Relaxed crystal structures

CsScTe2 (R-3m), relaxed in r2SCAN:
{"group": "R-3m", "cell": {"a": 4.354, "c": 26.516}, "sites": [["Cs", "3a", 0, 0, 0], ["Sc", "3b", 0, 0, 0.5], ["Te", "6c", 0, 0, 0.2268]]}

KScTe2 (I41/amd), relaxed in r2SCAN:
{"group": "I4_1/amd", "origin": 1, "cell": {"a": 6.361, "c": 12.807}, "sites": [["Sc", "4a", 0, 0, 0], ["K", "4b", 0, 0, 0.5], ["Te", "8e", 0, 0, 0.2225]]}

KScTe2 (P63/mmc), relaxed in r2SCAN:
{"group": "P6_3/mmc", "cell": {"a": 4.303, "c": 16.32}, "sites": [["Sc", "2a", 0, 0, 0], ["K", "2d", "1/3", "2/3", 0.75], ["Te", "4f", "1/3", "2/3", 0.0991]]}

KScTe2 (I4/mcm), relaxed in r2SCAN:
{"group": "I4/mcm", "cell": {"a": 8.738, "c": 7.507}, "sites": [["K", "4a", 0, 0, 0.25], ["Sc", "4b", 0, 0.5, 0.25], ["Te", "8h", 0.1695, 0.6695, 0]]}
